Relaxed surfaces of Cu2HgSnSe3S (Cm)

Miller indices refer to the conventional cell with roughly a = 8.3 Å, b = 8.3 Å, c = 7.0 Å, beta = 125.6°. A slab's termination, or an adsorbate's site, needn't be the most stable one. Unless it was free, the lattice is the bulk crystal's, which may come from another functional.

A (001) slab (4 Cu, 2 Hg, 2 S, 6 Se and 2 Sn atoms), relaxed in RPBE with the first 11 atoms held:
16
Lattice="5.9421 0 0 0.0048 5.9421 0 0 0 25.9032" pbc="T T F"
Cu 1.419 1.464 6.969
Se 2.937 3.161 6.998
S 5.935 5.811 7.152
Hg 4.418 1.517 8.647
Sn 1.438 4.506 8.707
Se 0.032 3.034 10.374
Se 2.913 5.912 10.374
Cu 1.565 1.592 11.702
Cu 4.354 4.378 11.702
Se 5.85 0.093 12.855
S 2.995 2.95 12.933
Sn 4.395 1.555 14.49
Hg 1.447 4.505 14.565
Se 2.872 0.261 16.202
Se 5.927 2.841 16.2
Cu 4.398 4.519 16.314

A (001) slab with N added as an adsorbate (4 Cu, 2 Hg, 1 N, 2 S, 6 Se and 2 Sn atoms), relaxed in RPBE with the first 11 atoms held:
17
Lattice="5.9421 0 0 0.0048 5.9421 0 0 0 25.9032" pbc="T T F"
Cu 4.396 4.518 7.093
Se 2.858 0.248 7.208
Se 5.935 2.849 7.209
Sn 4.389 1.554 8.895
Hg 1.449 4.497 8.885
Se 5.85 0.093 10.549
S 2.995 2.95 10.471
Cu 1.565 1.592 11.702
Cu 4.354 4.378 11.702
Se 0.032 3.034 13.03
Se 2.913 5.912 13.03
Hg 4.147 1.74 14.657
Sn 1.193 4.734 14.735
Se 3.127 3.649 16.323
S 5.549 0.141 16.664
Cu 1.722 2.229 17.371
N 0.427 1 17.639

A (001) slab with N added as an adsorbate (4 Cu, 2 Hg, 1 N, 2 S, 6 Se and 2 Sn atoms), relaxed in RPBE with the first 11 atoms held:
17
Lattice="5.9421 0 0 0.0048 5.9421 0 0 0 25.9032" pbc="T T F"
Cu 1.419 1.464 6.969
Se 2.937 3.161 6.998
S 5.935 5.811 7.152
Hg 4.418 1.517 8.647
Sn 1.438 4.506 8.707
Se 0.032 3.034 10.374
Se 2.913 5.912 10.374
Cu 1.565 1.592 11.702
Cu 4.354 4.378 11.702
Se 5.85 0.093 12.855
S 2.995 2.95 12.933
N 3.6 2.667 14.439
Hg 1.113 4.517 14.783
Sn 4.665 0.994 15.06
Cu 4.333 3.85 15.911
Se 0.265 2.536 16.521
Se 2.974 5.614 16.536

A (001) slab with N added as an adsorbate (4 Cu, 2 Hg, 1 N, 2 S, 6 Se and 2 Sn atoms), relaxed in RPBE with the first 11 atoms held:
17
Lattice="5.9421 0 0 0.0048 5.9421 0 0 0 25.9032" pbc="T T F"
Cu 4.396 4.518 7.093
Se 2.858 0.248 7.208
Se 5.935 2.849 7.209
Sn 4.389 1.554 8.895
Hg 1.449 4.497 8.885
Se 5.85 0.093 10.549
S 2.995 2.95 10.471
Cu 1.565 1.592 11.702
Cu 4.354 4.378 11.702
Se 0.032 3.034 13.03
Se 2.913 5.912 13.03
Hg 4.275 1.646 14.682
Sn 1.472 4.527 14.768
N 0.861 0.011 16.276
Cu 1.984 1.473 16.509
Se 3.114 3.434 16.512
S 5.283 0.373 16.777

A (001) slab (4 Cu, 2 Hg, 2 S, 6 Se and 2 Sn atoms), relaxed in RPBE with the first 11 atoms held:
16
Lattice="5.9421 0 0 0.0048 5.9421 0 0 0 25.9032" pbc="T T F"
Cu 4.396 4.518 7.093
Se 2.858 0.248 7.208
Se 5.935 2.849 7.209
Sn 4.389 1.554 8.895
Hg 1.449 4.497 8.885
Se 5.85 0.093 10.549
S 2.995 2.95 10.471
Cu 1.565 1.592 11.702
Cu 4.354 4.378 11.702
Se 0.032 3.034 13.03
Se 2.913 5.912 13.03
Sn 1.432 4.507 14.692
Hg 4.391 1.53 14.76
S 5.934 5.819 16.243
Cu 1.423 1.466 16.43
Se 2.932 3.17 16.411

A (001) slab with O added as an adsorbate (4 Cu, 2 Hg, 1 O, 2 S, 6 Se and 2 Sn atoms), relaxed in RPBE with the first 11 atoms held:
17
Lattice="5.9421 0 0 0.0048 5.9421 0 0 0 25.9032" pbc="T T F"
Cu 4.396 4.518 7.093
Se 2.858 0.248 7.208
Se 5.935 2.849 7.209
Sn 4.389 1.554 8.895
Hg 1.449 4.497 8.885
Se 5.85 0.093 10.549
S 2.995 2.95 10.471
Cu 1.565 1.592 11.702
Cu 4.354 4.378 11.702
Se 0.032 3.034 13.03
Se 2.913 5.912 13.03
Sn 1.318 4.652 14.687
Hg 4.392 1.511 14.751
O 2.658 4.224 16.174
S 5.812 5.779 16.301
Cu 1.488 1.202 16.687
Se 3.237 2.649 16.892

A (001) slab with O added as an adsorbate (4 Cu, 2 Hg, 1 O, 2 S, 6 Se and 2 Sn atoms), relaxed in RPBE with the first 11 atoms held:
17
Lattice="5.9421 0 0 0.0048 5.9421 0 0 0 25.9032" pbc="T T F"
Cu 4.396 4.518 7.093
Se 2.858 0.248 7.208
Se 5.935 2.849 7.209
Sn 4.389 1.554 8.895
Hg 1.449 4.497 8.885
Se 5.85 0.093 10.549
S 2.995 2.95 10.471
Cu 1.565 1.592 11.702
Cu 4.354 4.378 11.702
Se 0.032 3.034 13.03
Se 2.913 5.912 13.03
Hg 4.062 1.894 14.535
Sn 1.352 4.612 14.784
O 4.599 0.322 16.415
Se 2.857 3.25 16.475
Cu 1.489 1.408 16.622
S 0.079 5.706 16.765

A (001) slab with CO added as an adsorbate (1 C, 4 Cu, 2 Hg, 1 O, 2 S, 6 Se and 2 Sn atoms), relaxed in RPBE with the first 11 atoms held:
18
Lattice="5.9421 0 0 0.0048 5.9421 0 0 0 25.9032" pbc="T T F"
Cu 1.419 1.464 6.969
Se 2.937 3.161 6.998
S 5.935 5.811 7.152
Hg 4.418 1.517 8.647
Sn 1.438 4.506 8.707
Se 0.032 3.034 10.374
Se 2.913 5.912 10.374
Cu 1.565 1.592 11.702
Cu 4.354 4.378 11.702
Se 5.85 0.093 12.855
S 2.995 2.95 12.933
Sn 4.388 1.538 14.474
Hg 1.415 4.503 14.563
Se 2.91 0.204 16.171
Se 5.838 2.918 16.162
Cu 4.085 4.278 17.101
C 3.52 3.777 18.787
O 3.186 3.456 19.838

A (001) slab with CO added as an adsorbate (1 C, 4 Cu, 2 Hg, 1 O, 2 S, 6 Se and 2 Sn atoms), relaxed in RPBE with the first 11 atoms held:
18
Lattice="5.9421 0 0 0.0048 5.9421 0 0 0 25.9032" pbc="T T F"
Cu 4.396 4.518 7.093
Se 2.858 0.248 7.208
Se 5.935 2.849 7.209
Sn 4.389 1.554 8.895
Hg 1.449 4.497 8.885
Se 5.85 0.093 10.549
S 2.995 2.95 10.471
Cu 1.565 1.592 11.702
Cu 4.354 4.378 11.702
Se 0.032 3.034 13.03
Se 2.913 5.912 13.03
Hg 4.448 1.506 14.747
Sn 1.445 4.49 14.681
S 0.092 5.903 16.203
Se 2.905 3.11 16.37
Cu 1.754 1.16 17.187
C 2.391 0.607 18.838
O 2.765 0.296 19.878

A (001) slab (6 Cu, 3 Hg, 3 S, 9 Se and 3 Sn atoms), relaxed in r2SCAN+rVV10 with the first 14 atoms held:
24
Lattice="5.7629 0 0 0.0125 5.7629 0 0 0 31.2115" pbc="T T F"
Se 0.026 2.936 11.497
Se 2.84 5.743 11.497
Cu 1.513 1.538 12.784
Cu 4.234 4.253 12.784
Se 5.68 0.083 13.899
S 2.909 2.86 13.969
Sn 4.263 1.503 15.515
Hg 1.433 4.339 15.498
Se 2.883 0.073 17.141
Se 5.697 2.88 17.141
Cu 1.328 1.39 18.428
Cu 4.382 4.438 18.428
Se 2.787 2.983 19.543
S 0.015 5.76 19.613
Se 2.67 2.885 8.192
Cu 4.337 4.389 8.231
S 0.135 0.047 8.334
Hg 4.291 1.484 9.815
Sn 1.397 4.378 9.868
Hg 4.283 1.468 21.171
Sn 1.37 4.398 21.158
Se 2.587 0.167 22.815
Se 0.119 2.885 22.814
Cu 4.248 4.416 22.84

A (110) slab (12 Cu, 6 Hg, 6 S, 18 Se and 6 Sn atoms), relaxed in r2SCAN+rVV10 with the first 22 atoms held:
48
Lattice="6.9436 0 0 -2.2011 10.505 0 0 0 29.6981" pbc="T T F"
Se 3.228 1.626 11.659
Se -1.344 6.879 11.659
Hg 5.768 2.13 12.279
Hg 1.196 7.382 12.279
Se 2.515 5.141 12.837
Se -2.057 10.393 12.837
Cu 2.378 0.409 13.584
Cu 4.75 5.662 13.584
S 5.742 3.76 14.29
S 1.169 9.013 14.29
Sn 1.172 4.174 14.801
Sn 3.543 9.427 14.801
Se 2.515 2.054 15.341
Se 4.887 7.306 15.341
Cu 4.75 2.677 16.005
Cu 0.177 7.929 16.005
Se 5.6 0.542 16.798
Se 1.027 5.794 16.798
Hg 1.196 1.045 17.419
Hg 3.567 6.298 17.419
Se 4.887 4.057 17.977
Se 0.314 9.309 17.977
Se 4.567 1.077 7.525
Se 0.092 5.991 7.667
Hg -0.77 8.232 8.154
Cu 6.428 1.404 8.846
S 3.375 4.672 8.978
Cu 2.055 6.43 8.969
S -1.19 10.305 9.202
Sn 3.526 0.176 9.561
Sn 5.606 5.143 9.719
Se 0.191 3.145 10.243
Se 2.499 8.414 10.166
Cu 2.485 3.784 10.83
Cu 4.766 9.016 10.84
Cu 0.146 4.677 18.817
Cu 2.492 9.968 18.776
S 1.244 2.728 19.391
S 3.443 7.998 19.384
Sn -1.073 8.096 19.843
Sn 3.568 3.373 20.053
Se 5.074 1.203 20.468
Cu 2.44 6.449 20.588
Cu 0.558 1.119 20.705
Se 0.15 6.087 20.735
Hg 3.184 0.006 21.478
Se 3.517 4.877 21.974
Se -1.28 9.696 21.979

A (11-1) slab (12 Cu, 6 Hg, 6 S, 18 Se and 6 Sn atoms), relaxed in r2SCAN+rVV10 with the first 22 atoms held:
48
Lattice="6.9638 0 0 -2.2145 10.5019 0 0 0 29.6578" pbc="T T F"
Se 4.738 4.197 11.685
Se 0.149 9.448 11.685
Hg 2.181 3.749 12.266
Hg 4.556 9 12.266
S 5.523 0.681 12.882
S 0.934 5.932 12.882
Cu 3.437 0.092 13.516
Cu 5.812 5.343 13.516
Se 2.287 2.055 14.314
Se 4.662 7.306 14.314
Sn -0.195 1.604 14.796
Sn 2.18 6.855 14.796
Se 5.452 3.754 15.321
Se 0.863 9.005 15.321
Cu 3.284 3.134 16.228
Cu -1.305 8.385 16.228
Se 6.922 0.02 16.811
Se 2.333 5.271 16.811
Hg -0.224 4.823 17.392
Hg 2.151 10.074 17.392
S 3.118 1.755 18.008
S -1.471 7.006 18.008
S 3.444 4.817 7.661
S -1.273 10.32 7.859
Hg -0.408 8.163 8.201
Se 4.648 1.21 8.929
Cu 1.81 4.145 8.879
Cu 3.823 9.834 9.013
Se 0.105 5.96 9.147
Sn 4.466 5.663 9.594
Sn 2.345 0.668 9.756
Se 3.24 7.904 10.21
Se 0.795 2.644 10.303
Cu 5.461 1.985 11.034
Cu 1.006 7.264 11.028
Cu 1.069 1.072 18.699
Cu 3.442 6.345 18.663
Se -0.224 3.082 19.417
Se 2.341 8.349 19.437
Sn -0.204 8.166 19.838
Sn 4.291 2.425 20.047
Se 2.866 4.654 20.381
Cu 3.334 10.037 20.735
Se -1.332 10.253 20.678
Cu 0.486 4.781 20.815
Hg 4.746 5.765 21.499
Se 4.291 1.006 22.035
Se -0.012 6.677 22.066

A (021) slab (8 Cu, 4 Hg, 4 S, 12 Se and 4 Sn atoms), relaxed in r2SCAN+rVV10 with the first 16 atoms held:
32
Lattice="6.9638 0 0 -0.0301 8.1412 0 0 0 25.2938" pbc="T T F"
Se 5.452 8.044 10.446
S 5.523 4.121 10.487
Se 2.363 2.02 10.649
Se 2.287 6.09 10.734
Hg 6.77 2.037 11.383
Cu 3.437 4.063 11.35
Sn 6.769 6.043 11.393
Cu 3.284 8.133 11.541
S 3.148 0.041 13.793
Se 3.078 3.965 13.752
Se 6.876 2.01 14.041
Se 6.922 6.081 13.956
Sn 4.395 1.963 14.699
Hg 4.366 6.099 14.689
Cu 1.032 8.125 14.656
Cu 0.909 4.054 14.848
Se 0.942 3.981 7.201
S 1.027 0.031 7.343
Se 4.734 2.026 7.321
Se 4.908 6.088 7.258
Hg 2.42 6.087 7.875
Cu 5.789 8.14 8.025
Sn 2.277 1.978 8.051
Cu 5.687 4.062 8.191
S 0.757 4.229 17.099
Se 0.733 7.858 17.059
Se 4.463 2.004 17.319
Hg 1.773 2.022 17.413
Cu 5.557 4.091 17.364
Se 4.249 6.014 17.404
Cu 5.397 8.022 17.382
Sn 1.866 5.98 18.637

A (010) slab (6 Cu, 3 Hg, 3 S, 9 Se and 3 Sn atoms), relaxed in r2SCAN+rVV10 with the first 8 atoms held:
24
Lattice="6.9436 0 0 -2.2011 6.6173 0 0 0 24.5964" pbc="T T F"
Hg 3.397 0.072 11.219
S 3.371 2.661 11.219
Sn 5.744 3.318 11.219
Se -1.344 5.89 11.219
Cu 2.378 3.31 13.141
Se 0.144 2.402 13.207
Se 2.515 5.711 13.311
Cu 0.007 0.002 13.377
Sn 1.355 6.437 6.81
Se 3.055 2.435 7.152
S -1.132 6.124 7.227
Hg 5.12 3.826 7.416
Cu 6.888 0.07 9.102
Se 2.481 5.713 9.143
Se 0.047 2.475 9.154
Cu 2.329 3.298 9.286
Se 3.397 2.579 15.193
S -1.138 5.838 15.213
Sn 1.209 6.613 15.353
Hg -0.915 3.215 15.634
Cu 6.693 0.179 16.712
Cu 1.992 3.52 16.83
Se 2.473 5.749 17.373
Se 0.284 2.228 17.663

A (20-1) slab (6 Cu, 3 Hg, 3 S, 9 Se and 3 Sn atoms), relaxed in r2SCAN+rVV10 with the first 8 atoms held:
24
Lattice="6.9638 0 0 -2.1844 6.6124 0 0 0 24.5576" pbc="T T F"
Se 3.298 2.65 11.211
Cu 1.13 1.555 11.303
Cu 3.657 5.052 11.303
S -1.22 5.916 11.358
Hg 4.586 1.719 13.347
Se 0.179 2.452 13.328
Sn 0.026 5.015 13.283
Se 2.507 5.673 13.328
Se -1.437 6.072 6.891
S 3.37 2.597 7.308
Cu 1.492 1.484 7.708
Cu 3.838 4.73 7.708
Hg -0.216 5.19 8.962
Sn 4.606 1.704 9.186
Se 0.09 2.492 9.329
Se 2.442 5.745 9.329
Se -1.223 5.918 15.328
Cu 1.262 1.735 15.401
S 3.361 2.604 15.397
Cu 3.528 4.869 15.401
Hg 0.567 4.624 17.008
Se 0.052 2.182 17.42
Se 2.724 5.879 17.42
Sn 4.371 1.874 17.651

A (041) slab (12 Cu, 6 Hg, 6 S, 18 Se and 6 Sn atoms), relaxed in r2SCAN+rVV10 with the first 19 atoms held:
48
Lattice="8.1412 0 0 -4.0191 12.0022 0 0 0 25.2864" pbc="T T F"
Sn -1.947 9.268 10.473
Hg 2.059 9.252 10.468
Se 2.06 4.813 10.977
Se 6.13 4.777 11.075
Cu 0.02 6.046 11.352
Cu 4.091 5.966 11.574
Se 4.162 1.054 11.842
S -0.055 1.119 11.866
Hg 2.033 2.557 12.386
Sn 6.168 2.573 12.392
Se -1.985 10.121 12.895
Se 2.086 10.085 12.993
Cu 4.117 11.354 13.271
Cu 0.046 11.273 13.492
Se 0.117 6.361 13.761
S 4.041 6.427 13.784
Hg -2.012 7.865 14.304
Sn 2.123 7.881 14.31
Se 6.13 3.427 14.813
Se -1.947 6.252 7.02
Se 2.053 5.979 7.179
Cu 4.148 6.635 7.927
Se 0.057 2.358 8.087
Cu 0.027 6.728 8.087
S 4.04 2.467 8.203
Hg 6.108 4.003 8.316
Sn 2.078 3.824 8.564
Se 2.086 11.42 9.037
Se -1.992 11.37 9.054
Cu 4.09 0.565 9.464
Cu -0.034 0.502 9.66
Se 4.168 7.721 10.001
S -0.01 7.798 10.01
Se 2.094 3.273 14.943
Cu 4.07 4.655 15.218
Cu 0.073 4.525 15.364
Hg 6.089 0.929 15.685
Se -3.798 11.751 15.657
S -0.109 11.766 15.693
Cu 0.076 9.728 16.503
Cu 4.133 9.604 16.558
Sn 2.136 1.331 16.793
Se 2.079 8.506 16.809
Se -1.94 8.588 16.878
Se 4.434 4.848 17.601
S -0.206 4.947 17.567
Hg 2.077 5.633 17.689
Sn -1.886 6.531 18.63

A (100) slab (8 Cu, 4 Hg, 4 S, 12 Se and 4 Sn atoms), relaxed in r2SCAN+rVV10 with the first 16 atoms held:
32
Lattice="6.9436 0 0 0 8.1588 0 0 0 25.1844" pbc="T T F"
Se 0.144 2.092 10.449
Se 0.144 6.067 10.449
Se 3.228 0 10.628
S 3.371 4.079 10.707
Hg 5.768 0 11.427
Cu 2.378 2.158 11.357
Sn 5.744 4.079 11.365
Cu 2.378 6.001 11.357
Se 2.515 1.987 13.757
Se 2.515 6.171 13.757
Se 5.6 4.079 13.937
S 5.742 0 14.016
Sn 1.172 0 14.673
Cu 4.75 1.922 14.665
Hg 1.196 4.079 14.736
Cu 4.75 6.237 14.665
Se 4.633 1.983 7.161
Se 4.633 6.176 7.161
Se 0.709 4.079 7.284
S 0.936 0 7.415
Hg 3.193 4.079 7.918
Sn 3.302 0 8.028
Cu 6.911 1.959 8.016
Cu 6.911 6.2 8.016
Se 4.866 2.286 17.074
Se 4.866 5.873 17.074
Se 1.124 0 17.292
Hg 3.823 0 17.386
Cu 0.239 2.183 17.375
S 1.332 4.079 17.352
Cu 0.239 5.976 17.375
Sn 3.558 4.079 18.611

A (10-1) slab (8 Cu, 4 Hg, 4 S, 12 Se and 4 Sn atoms), relaxed in r2SCAN+rVV10 with the first 16 atoms held:
32
Lattice="6.9737 0 0 0 8.1588 0 0 0 25.1485" pbc="T T F"
Sn 3.446 4.079 10.434
Hg 3.395 0 10.477
Cu 0.001 1.922 10.532
Cu 0.001 6.237 10.532
Se 0.96 4.079 11.109
S 0.93 0 11.269
Se 4.74 2.092 11.42
Se 4.74 6.067 11.42
Sn 1.055 0 13.729
Cu 4.583 2.158 13.826
Hg 1.004 4.079 13.771
Cu 4.583 6.001 13.826
Se 5.543 0 14.403
S 5.513 4.079 14.563
Se 2.349 1.987 14.714
Se 2.349 6.171 14.714
Sn 5.908 0 6.516
Se 3.522 0 7.763
Cu 2.453 2.079 7.803
Hg 6.013 4.079 7.808
Cu 2.453 6.08 7.803
S 3.391 4.079 7.936
Se 0.142 1.811 8.105
Se 0.142 6.348 8.105
Cu 2.156 1.96 17.144
Sn 5.56 4.079 17.059
Cu 2.156 6.199 17.144
Hg 5.343 0 17.259
S 2.942 0 17.798
Se 3.11 4.079 17.799
Se 6.846 2.079 17.961
Se 6.846 6.08 17.961

A (041) slab (12 Cu, 6 Hg, 6 S, 18 Se and 6 Sn atoms), relaxed in r2SCAN+rVV10 with the first 19 atoms held:
48
Lattice="8.1412 0 0 -4.0191 12.0022 0 0 0 25.5214" pbc="T T F"
Cu 0.02 4.579 10.708
S -0.004 11.735 11
Se 4.214 11.669 10.977
Sn 2.098 1.187 11.526
Hg 6.104 1.171 11.52
Se 2.086 8.734 12.029
Se -1.985 8.699 12.128
Cu 0.046 9.967 12.405
Cu 4.117 9.887 12.627
S -0.03 5.04 12.918
Se 4.188 4.975 12.895
Sn -1.947 6.494 13.444
Hg 2.059 6.479 13.438
Se 2.06 2.04 13.947
Se 6.13 2.004 14.046
Cu 0.02 3.273 14.323
Cu 4.091 3.192 14.545
Se 0.143 10.283 14.813
S 4.067 10.348 14.837
Se 4.279 0.904 7.135
S -0.095 0.96 7.239
Sn 6.217 2.582 7.579
Hg 2.069 1.895 7.958
Se -1.948 10.187 7.961
Se 2.086 9.963 8.152
Cu 4.123 11.13 8.595
Cu 0.064 11.122 8.783
Se 0.117 6.365 9.103
S 4.088 6.486 9.164
Hg -1.971 8.029 9.362
Sn 2.134 7.859 9.584
Se 6.153 3.398 10.08
Se 2.089 3.399 10.177
Cu 4.152 4.668 10.462
Sn 2.148 11.792 15.429
Hg -1.975 11.825 15.646
Cu 4.057 8.355 15.725
Cu 0.167 8.183 15.802
Se -1.987 7.271 15.956
Se 2.159 7.055 16.094
Se 0.256 3.603 16.721
S 3.926 3.591 16.762
Hg 6.105 4.716 16.765
Cu 0.098 1.447 17.648
Cu 4.059 1.55 17.605
Se 6.132 0.458 17.873
Sn 2.169 5.083 17.946
Se 2.103 0.456 18.153

A (22-3) slab (12 Cu, 6 Hg, 6 S, 18 Se and 6 Sn atoms), relaxed in r2SCAN+rVV10 with the first 16 atoms held:
48
Lattice="5.7629 0 0 0.0115 16.1586 0 0 0 24.71" pbc="T T F"
Se 2.964 14.926 11.166
Sn 4.369 0.912 11.33
S 2.854 6.82 11.288
Hg 4.33 8.947 11.35
Cu 4.25 5.047 11.364
Se 2.936 3.033 11.531
Se 2.867 11.165 11.48
Cu 4.423 13.007 11.48
Se 0.083 4.785 13.179
Sn 1.5 6.929 13.343
S 5.748 12.838 13.301
Cu 1.381 11.064 13.377
Hg 1.46 14.964 13.363
Se 5.749 1.024 13.493
Cu 1.542 2.866 13.493
Se 0.066 9.05 13.544
Se 3.057 2.934 7.047
Sn 4.461 5.19 7.142
Se 2.719 15.538 7.183
Se 2.708 7.088 7.376
S 2.901 10.954 7.404
Hg 3.71 13.32 7.756
Cu 4.1 1.076 8.006
Cu 3.863 9.027 7.953
Hg 1.555 3.067 9.154
Se 0.099 8.837 9.164
Cu 1.49 15.17 9.176
Sn 1.434 11.047 9.328
S 0.06 0.819 9.356
Cu 1.549 6.882 9.436
Se 5.699 5.129 9.478
Se 0.071 13.224 9.491
Se 2.998 10.781 15.214
S 2.832 2.747 15.299
Cu 4.292 1.057 15.415
Se 2.971 6.976 15.435
Sn 4.374 12.959 15.373
Se 3.016 15.156 15.527
Hg 4.515 4.647 15.565
Cu 4.474 8.888 15.6
Cu 1.09 6.805 16.823
Cu 1.063 15.036 16.786
Hg 0.928 10.621 16.972
Se 5.662 0.809 17.34
S 5.645 8.521 17.457
Se 0.045 13.035 17.477
Sn 1.705 2.679 17.59
Se 0.169 4.856 17.706

A (131) slab (10 Cu, 5 Hg, 5 S, 15 Se and 5 Sn atoms), relaxed in r2SCAN+rVV10 with the first 14 atoms held:
40
Lattice="6.9638 0 0 -2.4349 12.6428 0 0 0 24.7096" pbc="T T F"
Se 4.662 10.062 10.394
Hg 4.586 1.535 10.837
Se 0.863 11.873 11.183
Cu 1.253 3.482 11.398
Se 0.179 1.327 11.54
Sn 4.585 5.404 11.875
S 3.339 3.312 12.246
Cu 1.1 7.461 12.278
Se 0.102 5.277 12.522
Hg 4.556 9.393 12.966
Se 3.268 7.088 13.312
Cu 1.223 11.34 13.527
Se 0.149 9.184 13.669
Sn 0.026 0.619 14.004
Sn 2.111 2.181 7.021
Se 1.986 10.927 7.218
Cu 5.844 0.039 7.718
S 1.044 0.146 7.965
Se 4.611 2.033 8.197
Cu 5.695 3.984 8.745
Se 1.041 3.78 8.994
Hg 2.041 6.094 9.202
Se 4.732 6.053 9.333
Sn 2.186 10.3 9.595
Cu -1.187 8.103 9.836
S 0.995 8.147 10.109
Cu -1.247 12.308 10.111
Cu 3.717 2.975 14.441
S 3.304 11.133 14.407
Se 2.608 0.673 14.573
Hg 0.369 4.426 15.231
Se 5.745 2.26 15.475
Cu 3.599 6.426 15.663
Se 2.739 4.277 16.114
Sn 0.126 8.139 16.055
Cu 3.79 9.857 16.138
S 5.754 6.186 16.309
Hg -0.314 11.674 16.347
Se 2.491 8.101 16.973
Se -1.261 9.789 17.589
